Relaxed surfaces of Cu5Ni10V3Pb2 (Amm2)

Miller indices refer to the conventional cell with roughly a = 3.5 Å, b = 3.5 Å, c = 85.0 Å. A slab's termination, or an adsorbate's site, needn't be the most stable one. Unless it was free, the lattice is the bulk crystal's, which may come from another functional.

A (1 1 15) slab (50 Cu, 100 Ni, 20 Pb and 30 V atoms), relaxed in r2SCAN with the first 75 atoms held:
200
Lattice="4.9632 0 0 1.2696 46.3016 0 0 0 25.7956" pbc="T T F"
Ni 1.231 42.843 10.826
Ni 3.713 42.844 10.826
Ni 1.208 6.145 10.977
V 3.69 6.145 10.977
Ni 2.455 15.696 11.104
Ni 4.936 15.689 11.101
Ni 4.952 40.698 11.239
V 2.47 40.724 11.251
Ni 2.447 4.024 11.401
Ni 4.929 4.024 11.401
V 1.212 13.629 11.552
Ni 3.694 13.649 11.561
Pb 2.462 29.359 11.682
Ni 1.227 38.657 11.699
Ni 3.709 38.658 11.699
Ni 1.204 1.903 11.825
V 3.686 1.903 11.825
Pb 4.94 23.751 11.93
Ni 2.451 11.504 11.974
Ni 4.932 11.504 11.974
Cu 2.466 36.517 12.114
Cu 4.948 36.504 12.109
Cu 1.216 21.181 12.157
Cu 3.697 21.2 12.166
Ni 3.713 46.083 12.249
Ni 6.194 46.084 12.249
V 1.208 9.39 12.401
Ni 3.69 9.393 12.402
Cu 1.224 34.347 12.517
Cu 3.705 34.346 12.516
Cu 2.455 19.024 12.565
Cu 4.936 19.008 12.558
Ni 2.47 43.958 12.671
V 4.952 43.963 12.673
Ni 2.447 7.268 12.825
Ni 4.929 7.268 12.825
Pb 4.944 31.797 12.752
Cu 3.694 16.831 12.958
Cu 1.212 16.853 12.967
Pb 2.459 26.166 12.991
Ni 1.227 41.846 13.098
Ni 3.709 41.846 13.098
V 1.204 5.148 13.249
Ni 3.686 5.147 13.249
Ni 2.451 14.691 13.373
Ni 4.932 14.698 13.376
Ni 2.466 39.7 13.512
V 4.948 39.727 13.523
Ni 2.443 3.027 13.673
Ni 4.925 3.026 13.673
V 3.69 12.632 13.824
Ni 1.208 12.651 13.833
Pb 4.94 28.361 13.954
Ni 1.224 37.66 13.971
Ni 3.705 37.66 13.971
V 1.201 0.905 14.097
Ni 3.682 0.906 14.097
Ni 2.447 10.507 14.247
Ni 4.929 10.507 14.247
Pb 2.455 22.753 14.202
Cu 1.212 20.203 14.438
Cu 3.694 20.183 14.429
Cu 2.462 35.507 14.381
Cu 4.944 35.52 14.387
Ni 3.709 45.086 14.521
Ni 6.191 45.086 14.521
Ni 1.204 8.395 14.675
V 3.686 8.392 14.674
Cu 2.451 18.01 14.83
Cu 4.932 18.027 14.838
Cu 1.22 33.348 14.788
Cu 3.701 33.35 14.789
V 2.466 42.966 14.945
Ni 4.948 42.961 14.943
Pb 2.459 30.8 15.025
Ni 1.207 3.816 7.371
Pb 4.974 25.583 7.435
V 3.688 3.828 7.483
Ni 2.463 13.432 7.567
Ni 4.929 13.432 7.567
Cu 2.47 38.702 7.625
Cu 4.951 38.689 7.578
Cu 1.232 23.108 7.699
Cu 3.744 23.109 7.695
Ni 2.417 1.781 7.763
Ni 4.958 1.781 7.763
Ni 3.694 11.348 7.868
Cu 1.231 36.574 7.949
Cu 3.707 36.574 7.95
V 1.211 11.362 8.002
Cu 2.482 20.973 8.026
Cu 4.961 20.964 8.008
Pb 4.95 34.111 8.099
Ni 2.474 45.935 8.129
V 4.956 45.973 8.239
Ni 2.484 9.269 8.334
Ni 4.901 9.268 8.334
Cu 1.233 18.817 8.388
Cu 3.709 18.798 8.394
Pb 2.398 28.195 8.497
Ni 1.263 43.876 8.584
Ni 3.682 43.876 8.584
Ni 3.69 7.149 8.719
V 1.209 7.155 8.804
Ni 2.466 16.677 8.846
Ni 4.943 16.685 8.852
Ni 2.471 41.75 8.965
Ni 2.453 5.05 9.096
Ni 4.925 5.05 9.097
V 4.953 41.775 9.056
Ni 1.214 14.652 9.236
V 3.696 14.643 9.298
Ni 1.219 39.736 9.4
Ni 3.72 39.736 9.4
V 1.206 2.925 9.521
Pb 4.935 30.329 9.538
Ni 3.688 2.884 9.553
Pb 2.474 24.783 9.593
Ni 2.449 12.48 9.75
Ni 4.938 12.479 9.749
Cu 2.469 37.573 9.838
Cu 4.95 37.592 9.841
Cu 1.245 22.139 9.913
Cu 3.717 22.128 9.904
Ni 2.443 0.765 10.006
Ni 4.929 0.765 10.006
Ni 1.211 10.352 10.142
V 3.693 10.379 10.089
Cu 1.228 35.416 10.218
Cu 3.705 35.414 10.218
Cu 2.465 19.967 10.282
Cu 4.951 19.983 10.285
Pb 2.459 32.902 10.349
V 2.473 44.968 10.349
Ni 4.954 44.951 10.392
Pb 4.887 27.095 10.526
Ni 2.45 8.242 10.582
Ni 4.931 8.242 10.582
Cu 1.219 17.817 10.679
Cu 3.701 17.824 10.668
Ni 2.445 6.292 15.071
Ni 4.925 6.293 15.071
Cu 1.209 15.817 15.248
Cu 3.693 15.841 15.236
Pb 4.936 25.092 15.178
Ni 1.226 40.865 15.338
Ni 3.706 40.865 15.338
Ni 1.202 4.185 15.51
V 3.684 4.154 15.563
Ni 2.44 13.688 15.643
Ni 4.937 13.685 15.645
V 2.465 38.735 15.837
Ni 4.946 38.733 15.773
Ni 2.437 2.048 15.895
Ni 4.928 2.048 15.895
Ni 3.687 11.643 16.114
V 1.204 11.599 16.161
Ni 1.22 36.664 16.222
Ni 3.706 36.665 16.222
Pb 2.452 27.382 16.27
V 4.95 46.197 16.329
Ni 2.469 46.167 16.423
Ni 2.448 9.46 16.535
Ni 4.923 9.46 16.535
Pb 4.933 21.55 16.568
Cu 1.213 19.046 16.704
Cu 3.685 19.044 16.714
Cu 2.463 34.505 16.701
Cu 4.944 34.495 16.753
Ni 1.251 44.063 16.755
Ni 3.682 44.062 16.755
V 1.203 7.37 16.851
Ni 3.685 7.379 16.945
Cu 1.209 32.374 17.034
Cu 3.715 32.374 17.033
Cu 2.452 16.924 17.12
Cu 4.93 16.921 17.129
Pb 4.937 29.859 17.08
V 4.947 41.968 17.103
Ni 2.466 41.99 17.19
Ni 2.476 5.259 17.318
Ni 4.891 5.258 17.318
Pb 2.454 24.104 17.389
Cu 3.688 14.77 17.495
V 1.201 3.176 17.649
Cu 1.208 14.79 17.557
Ni 1.254 39.869 17.584
Ni 3.675 39.869 17.584
Ni 3.683 3.177 17.784
Ni 2.434 12.649 17.931
Ni 4.942 12.65 17.931
V 4.945 37.779 17.938
Ni 2.448 1.095 18.07
Ni 4.914 1.094 18.069
Ni 2.464 37.814 18.053
V 3.687 10.618 18.161
Pb 4.932 26.214 18.176
Ni 1.205 10.638 18.285
Ni 1.207 35.797 18.429
Ni 3.721 35.798 18.429
